Relaxed point defects in CoNiSi4 (R-3m)

Each is one defect in a periodic cell, named by the atoms that it adds and removes. Nearby atoms may have rearranged, and its site needn't be the most stable one. Unless it was free, the lattice is the bulk crystal's, which may come from another functional.

One interstitial H atom (Co3HNi3Si12), relaxed in r2SCAN with the lattice free:
19
Lattice="5.6223 3.2478 -0.1016 11.1827 4.2444 5.9849 11.3064 -0.107 -0.1503" pbc="T T T"
Co 13.208 3.175 -0.2
Co 3.799 0.004 -0.046
Si 11.314 2.091 0.544
Si 7.538 2.147 0.588
Si 15.047 2.053 0.575
Si 16.965 3.157 1.985
Si 9.444 3.232 2.126
Si 13.211 3.189 2.074
Ni 11.334 2.09 2.89
Ni 15.097 2.088 2.885
Ni 7.566 2.161 2.925
Si 18.832 4.227 3.59
Si 11.333 4.319 3.591
Si 15.049 4.281 3.641
H 10.152 3.641 5.036
Si 20.591 5.351 5.119
Si 16.911 5.227 5.151
Si 13.104 5.349 5.191
Co 11.169 4.221 5.896
